Relaxed structures from a DFT study of the reaction SbH3(g) → SbH2* + H* (dissociative adsorption) at facing atoms of two dimer rows (bare Si and bare Si) on clean Si(001)-2×1

They can include metastable forms, forms that only their symmetry keeps from distorting, and reference structures, such as a clean host or a free molecule. Many lattices were held, and may come from another functional. Learned potentials proposed many of the starting structures, and made any amorphous part.

A slab (35 H, 1 Sb and 112 Si atoms), relaxed in r2SCAN+rVV10 with the first 64 atoms held:
148
Lattice="15.3748 0 0 0 15.3748 0 0 0 27.5" pbc="T T F"
H 1.922 0.789 6
H 5.766 0.789 6
H 9.609 0.789 6
H 13.453 0.789 6
H 1.922 3.055 6
H 5.766 3.055 6
H 9.609 3.055 6
H 13.453 3.055 6
H 1.922 4.633 6
H 5.766 4.633 6
H 9.609 4.633 6
H 13.453 4.633 6
H 1.922 6.899 6
H 5.766 6.899 6
H 9.609 6.899 6
H 13.453 6.899 6
H 1.922 8.476 6
H 5.766 8.476 6
H 9.609 8.476 6
H 13.453 8.476 6
H 1.922 10.742 6
H 5.766 10.742 6
H 9.609 10.742 6
H 13.453 10.742 6
H 1.922 12.32 6
H 5.766 12.32 6
H 9.609 12.32 6
H 13.453 12.32 6
H 1.922 14.586 6
H 5.766 14.586 6
H 9.609 14.586 6
H 13.453 14.586 6
Si 1.922 1.922 6.968
Si 5.766 1.922 6.968
Si 9.609 1.922 6.968
Si 13.453 1.922 6.968
Si 1.922 5.766 6.968
Si 5.766 5.766 6.968
Si 9.609 5.766 6.968
Si 13.453 5.766 6.968
Si 1.922 9.609 6.968
Si 5.766 9.609 6.968
Si 9.609 9.609 6.968
Si 13.453 9.609 6.968
Si 1.922 13.453 6.968
Si 5.766 13.453 6.968
Si 9.609 13.453 6.968
Si 13.453 13.453 6.968
Si 0 1.922 8.327
Si 3.844 1.922 8.327
Si 7.687 1.922 8.327
Si 11.531 1.922 8.327
Si 0 5.766 8.327
Si 3.844 5.766 8.327
Si 7.687 5.766 8.327
Si 11.531 5.766 8.327
Si 0 9.609 8.327
Si 3.844 9.609 8.327
Si 7.687 9.609 8.327
Si 11.531 9.609 8.327
Si 0 13.453 8.327
Si 3.844 13.453 8.327
Si 7.687 13.453 8.327
Si 11.531 13.453 8.327
Si 3.859 0 9.678
Si 7.621 0 9.68
Si 11.549 0 9.688
Si 15.314 0 9.677
Si 3.895 3.842 9.68
Si 7.666 3.848 9.693
Si 11.596 3.845 9.686
Si 15.369 3.841 9.679
Si 3.849 7.687 9.683
Si 7.615 7.687 9.677
Si 11.559 7.687 9.682
Si 15.319 7.687 9.676
Si 3.895 11.532 9.68
Si 7.666 11.526 9.693
Si 11.596 11.529 9.686
Si 15.369 11.535 9.679
Si 1.895 -0.001 10.929
Si 9.574 0.001 10.937
Si 1.887 7.687 10.945
Si 9.58 7.687 10.917
Si 9.643 3.849 10.954
Si 1.949 3.853 10.953
Si 1.947 11.524 10.952
Si 9.642 11.524 10.955
Si 5.735 0 11.135
Si 13.43 0 11.138
Si 5.78 3.841 11.135
Si 13.493 3.836 11.127
Si 5.732 7.687 11.133
Si 13.436 7.687 11.134
Si 5.779 11.534 11.135
Si 13.493 11.538 11.127
Si 1.923 1.915 12.253
Si 9.608 1.922 12.276
Si 1.935 5.769 12.272
Si 9.61 5.794 12.273
Si 1.933 9.607 12.268
Si 9.609 9.579 12.275
Si 1.923 13.459 12.255
Si 9.608 13.453 12.274
Si 5.75 1.918 12.545
Si 13.478 1.922 12.544
Si 5.696 5.762 12.535
Si 13.511 5.756 12.525
Si 5.695 9.613 12.535
Si 13.511 9.618 12.526
Si 5.751 13.456 12.544
Si 13.478 13.453 12.543
Si 0.128 1.818 13.798
Si 7.777 1.798 13.803
Si 3.728 2.026 13.798
Si 11.445 2.021 13.789
Si 11.485 5.645 13.768
Si 3.691 5.743 13.807
Si 7.734 5.791 13.751
Si 0.132 5.898 13.814
Si 0.133 9.474 13.814
Si 3.687 9.633 13.802
Si 7.732 9.582 13.754
Si 11.486 9.734 13.769
Si 3.729 13.349 13.799
Si 11.444 13.359 13.786
Si 0.127 13.554 13.8
Si 7.778 13.573 13.802
Si 2.843 0 14.535
Si 10.553 0.002 14.535
Si 8.686 3.809 14.527
Si 1.001 3.862 14.515
Si 1.001 11.51 14.515
Si 8.689 11.563 14.528
Si 10.763 7.69 14.552
Si 3.074 7.69 14.995
Si 8.416 7.686 14.97
Si 10.912 3.846 15.227
Si 3.22 3.868 15.204
Si 3.221 11.506 15.204
Si 10.916 11.534 15.227
Si 0.619 -0.001 15.263
Si 0.641 7.686 15.309
Si 8.327 15.372 15.262
H 8.083 7.684 16.418
Sb 4.4 7.712 17.232
H 3.511 6.377 17.845
H 3.312 8.823 17.958

A slab (37 H, 1 Sb and 112 Si atoms), relaxed in r2SCAN+rVV10 with the first 64 atoms held:
150
Lattice="15.3748 0 0 0 15.3748 0 0 0 27.5" pbc="T T F"
H 1.922 0.789 6
H 5.766 0.789 6
H 9.609 0.789 6
H 13.453 0.789 6
H 1.922 3.055 6
H 5.766 3.055 6
H 9.609 3.055 6
H 13.453 3.055 6
H 1.922 4.633 6
H 5.766 4.633 6
H 9.609 4.633 6
H 13.453 4.633 6
H 1.922 6.899 6
H 5.766 6.899 6
H 9.609 6.899 6
H 13.453 6.899 6
H 1.922 8.476 6
H 5.766 8.476 6
H 9.609 8.476 6
H 13.453 8.476 6
H 1.922 10.742 6
H 5.766 10.742 6
H 9.609 10.742 6
H 13.453 10.742 6
H 1.922 12.32 6
H 5.766 12.32 6
H 9.609 12.32 6
H 13.453 12.32 6
H 1.922 14.586 6
H 5.766 14.586 6
H 9.609 14.586 6
H 13.453 14.586 6
Si 1.922 1.922 6.968
Si 5.766 1.922 6.968
Si 9.609 1.922 6.968
Si 13.453 1.922 6.968
Si 1.922 5.766 6.968
Si 5.766 5.766 6.968
Si 9.609 5.766 6.968
Si 13.453 5.766 6.968
Si 1.922 9.609 6.968
Si 5.766 9.609 6.968
Si 9.609 9.609 6.968
Si 13.453 9.609 6.968
Si 1.922 13.453 6.968
Si 5.766 13.453 6.968
Si 9.609 13.453 6.968
Si 13.453 13.453 6.968
Si 0 1.922 8.327
Si 3.844 1.922 8.327
Si 7.687 1.922 8.327
Si 11.531 1.922 8.327
Si 0 5.766 8.327
Si 3.844 5.766 8.327
Si 7.687 5.766 8.327
Si 11.531 5.766 8.327
Si 0 9.609 8.327
Si 3.844 9.609 8.327
Si 7.687 9.609 8.327
Si 11.531 9.609 8.327
Si 0 13.453 8.327
Si 3.844 13.453 8.327
Si 7.687 13.453 8.327
Si 11.531 13.453 8.327
Si 3.859 0 9.687
Si 7.625 0 9.679
Si 11.547 0 9.687
Si 15.311 0 9.681
Si 3.897 3.843 9.684
Si 7.671 3.842 9.685
Si 11.583 3.843 9.685
Si 15.355 3.841 9.684
Si 3.872 7.687 9.676
Si 7.632 7.687 9.675
Si 11.558 7.687 9.677
Si 15.316 7.687 9.675
Si 3.898 11.532 9.684
Si 7.671 11.533 9.685
Si 11.583 11.532 9.685
Si 15.355 11.534 9.684
Si 1.887 0 10.942
Si 9.576 0 10.939
Si 1.943 3.847 10.95
Si 1.901 7.687 10.919
Si 9.59 7.687 10.924
Si 1.942 11.529 10.949
Si 9.631 3.849 10.955
Si 9.632 11.526 10.956
Si 5.741 -0.001 11.14
Si 13.428 -0.001 11.143
Si 5.79 3.838 11.132
Si 13.475 3.837 11.134
Si 5.751 7.686 11.132
Si 13.436 7.686 11.134
Si 5.791 11.535 11.133
Si 13.475 11.537 11.135
Si 1.953 9.597 12.247
Si 1.923 1.92 12.272
Si 9.61 1.918 12.27
Si 1.955 5.779 12.25
Si 9.644 5.78 12.258
Si 9.644 9.594 12.257
Si 1.923 13.455 12.273
Si 9.611 13.457 12.273
Si 5.775 1.92 12.547
Si 5.754 5.76 12.532
Si 13.44 5.758 12.534
Si 5.754 9.613 12.531
Si 13.441 9.615 12.533
Si 5.775 13.454 12.548
Si 13.459 1.919 12.552
Si 13.46 13.454 12.553
Si 0.112 5.803 13.748
Si 0.113 9.569 13.747
Si 0.111 1.802 13.815
Si 7.798 1.803 13.812
Si 3.747 2.021 13.797
Si 11.43 2.015 13.801
Si 3.727 5.716 13.78
Si 11.417 5.713 13.792
Si 7.797 5.805 13.752
Si 7.796 9.568 13.752
Si 3.725 9.659 13.775
Si 11.417 9.659 13.79
Si 3.749 13.354 13.798
Si 11.432 13.357 13.804
Si 0.111 13.57 13.817
Si 7.797 13.572 13.814
Si 2.859 0 14.542
Si 10.535 -0.001 14.545
Si 1.04 3.812 14.529
Si 8.724 3.812 14.53
Si 1.04 11.56 14.529
Si 8.723 11.561 14.529
Si 0.803 7.686 14.994
Si 3.205 7.689 14.967
Si 8.484 7.687 14.999
Si 10.885 7.686 14.971
Si 3.255 3.863 15.214
Si 10.936 3.858 15.216
Si 3.256 11.509 15.211
Si 10.935 11.513 15.214
Si 0.636 -0.001 15.277
Si 8.309 0.001 15.28
H 0.243 7.685 16.375
H 7.925 7.687 16.38
H 11.386 7.689 16.377
Sb 4.293 7.713 17.327
H 3.33 6.383 17.832
H 3.128 8.827 17.918

A slab (35 H, 1 Sb and 112 Si atoms), relaxed in r2SCAN+rVV10 with the first 64 atoms held:
148
Lattice="15.3748 0 0 0 15.3748 0 0 0 27.5" pbc="T T F"
H 1.922 0.789 6
H 5.766 0.789 6
H 9.609 0.789 6
H 13.453 0.789 6
H 1.922 3.055 6
H 5.766 3.055 6
H 9.609 3.055 6
H 13.453 3.055 6
H 1.922 4.633 6
H 5.766 4.633 6
H 9.609 4.633 6
H 13.453 4.633 6
H 1.922 6.899 6
H 5.766 6.899 6
H 9.609 6.899 6
H 13.453 6.899 6
H 1.922 8.476 6
H 5.766 8.476 6
H 9.609 8.476 6
H 13.453 8.476 6
H 1.922 10.742 6
H 5.766 10.742 6
H 9.609 10.742 6
H 13.453 10.742 6
H 1.922 12.32 6
H 5.766 12.32 6
H 9.609 12.32 6
H 13.453 12.32 6
H 1.922 14.586 6
H 5.766 14.586 6
H 9.609 14.586 6
H 13.453 14.586 6
Si 1.922 1.922 6.968
Si 5.766 1.922 6.968
Si 9.609 1.922 6.968
Si 13.453 1.922 6.968
Si 1.922 5.766 6.968
Si 5.766 5.766 6.968
Si 9.609 5.766 6.968
Si 13.453 5.766 6.968
Si 1.922 9.609 6.968
Si 5.766 9.609 6.968
Si 9.609 9.609 6.968
Si 13.453 9.609 6.968
Si 1.922 13.453 6.968
Si 5.766 13.453 6.968
Si 9.609 13.453 6.968
Si 13.453 13.453 6.968
Si 0 1.922 8.327
Si 3.844 1.922 8.327
Si 7.687 1.922 8.327
Si 11.531 1.922 8.327
Si 0 5.766 8.327
Si 3.844 5.766 8.327
Si 7.687 5.766 8.327
Si 11.531 5.766 8.327
Si 0 9.609 8.327
Si 3.844 9.609 8.327
Si 7.687 9.609 8.327
Si 11.531 9.609 8.327
Si 0 13.453 8.327
Si 3.844 13.453 8.327
Si 7.687 13.453 8.327
Si 11.531 13.453 8.327
Si 3.86 0 9.685
Si 7.623 0 9.679
Si 11.546 0 9.687
Si 15.312 0 9.679
Si 3.897 3.843 9.682
Si 7.668 3.842 9.684
Si 11.581 3.843 9.684
Si 15.359 3.842 9.684
Si 3.867 7.687 9.682
Si 7.634 7.687 9.68
Si 11.558 7.687 9.677
Si 15.32 7.687 9.678
Si 3.897 11.532 9.682
Si 7.669 11.533 9.684
Si 11.581 11.532 9.684
Si 15.359 11.533 9.684
Si 1.89 0 10.937
Si 9.574 -0.001 10.939
Si 1.899 7.687 10.936
Si 9.595 7.687 10.932
Si 1.946 3.849 10.952
Si 9.629 3.846 10.955
Si 1.946 11.527 10.951
Si 9.629 11.529 10.955
Si 5.74 0 11.14
Si 13.429 -0.001 11.138
Si 5.788 3.837 11.13
Si 13.476 3.835 11.128
Si 5.749 7.687 11.134
Si 13.437 7.687 11.132
Si 5.789 11.537 11.13
Si 13.476 11.539 11.128
Si 1.924 1.919 12.266
Si 9.608 1.917 12.269
Si 1.958 5.777 12.268
Si 9.642 5.778 12.263
Si 1.956 9.599 12.264
Si 9.641 9.595 12.262
Si 1.925 13.456 12.268
Si 9.608 13.457 12.272
Si 5.771 1.92 12.548
Si 13.461 1.92 12.546
Si 5.751 5.756 12.53
Si 13.437 5.755 12.524
Si 5.751 9.618 12.53
Si 13.437 9.618 12.524
Si 5.772 13.454 12.548
Si 13.462 13.454 12.546
Si 7.792 5.8 13.747
Si 7.791 9.574 13.747
Si 0.112 1.805 13.806
Si 7.795 1.802 13.811
Si 3.744 2.021 13.798
Si 11.432 2.014 13.792
Si 3.734 5.71 13.794
Si 11.426 5.694 13.788
Si 0.093 5.793 13.754
Si 0.093 9.58 13.754
Si 3.732 9.665 13.788
Si 11.426 9.677 13.788
Si 3.745 13.354 13.799
Si 11.434 13.359 13.794
Si 0.113 13.567 13.807
Si 7.794 13.573 13.813
Si 2.854 0 14.538
Si 10.543 -0.001 14.535
Si 1.036 3.813 14.534
Si 8.72 3.809 14.521
Si 1.036 11.56 14.536
Si 8.719 11.565 14.522
Si 0.818 7.687 14.924
Si 10.859 7.686 14.882
Si 3.208 7.69 14.97
Si 8.478 7.687 14.989
Si 10.932 3.847 15.212
Si 3.253 3.858 15.221
Si 3.255 11.515 15.221
Si 10.931 11.525 15.211
Si 0.629 -0.001 15.266
Si 8.321 0.001 15.273
H 7.923 7.687 16.37
Sb 4.142 7.717 17.399
H 3.124 6.404 17.838
H 2.952 8.855 17.889
